Trigonal Ti3S4Te2 from first principles

This crystal was built from Zr3S4Te2 (P3m1; itself a constructed crystal) by replacing Zr by Ti.

Structure relaxed by r2SCAN+D3(BJ) in the program VASP. Also run on that structure: the hybrid HSE06+D3(BJ) (VASP). Relaxed separately: rev-vdW-DF2 (VASP).

Computing times, on virtual CPUs of a shared Intel Xeon server
Method | k-points | One run
r2SCAN+D3(BJ) (VASP) | 9×9×2 | 4.4 min on 1 CPU
rev-vdW-DF2 (VASP) | 9×9×2 | 3.3 min on 1 CPU
v2-sregTM (VASP) | 9×9×2 | 4.3 min on 1 CPU
MS2 (VASP) | 9×9×2 | 30 min on 1 CPU
HSE06+D3(BJ) (VASP) | 8×8×2 | 4.8 min on 16 CPUs
One run is the wall time to compute the 9-atom cell from scratch, at fixed geometry with those k-points, plus any analysis of its bands, orbitals and charges, which differs between methods. HSE06+D3(BJ) (VASP) takes its exact exchange from every second k-point along each axis.

The formation energy's elemental references include the S8 molecule. HSE06+D3(BJ) tends to make a metal's bands too wide and its moments too large, so a GGA is often nearer to measurement. The density of states is a broadened average over interpolated bands, and can be 20% or more from the value at the Fermi level itself.

The crystal is trigonal (P3m1). Its primitive cell in JSON:
{"lattice_angstrom": [[3.515, 0.0, 0.0], [-1.7575, 3.044, 0.0], [0.0, 0.0, 18.2205]], "species": ["S", "S", "S", "S", "Ti", "Ti", "Ti", "Te", "Te"], "fractional": [[0.3333, 0.6667, 0.0844], [0.6667, 0.3333, 0.2431], [0.6667, 0.3333, 0.5894], [0.6667, 0.3333, 0.9345], [0.0, 0.0, 0.0097], [0.0, 0.0, 0.3114], [0.0, 0.0, 0.6586], [0.3333, 0.6667, 0.4154], [0.3333, 0.6667, 0.7623]]}

Method | Formation energy (eV/atom) | Volume per atom (Å³) | Density of states at E_F (states/eV per atom)
r2SCAN+D3(BJ) | −1.330 | 21.66 | 0.35
HSE06+D3(BJ) | n/a | n/a | 0.17
rev-vdW-DF2 | −1.227 | 21.37 | 0.42

It has no band gap in r2SCAN+D3(BJ), and the states at the Fermi level are mainly Ti d. It has none in HSE06+D3(BJ) either.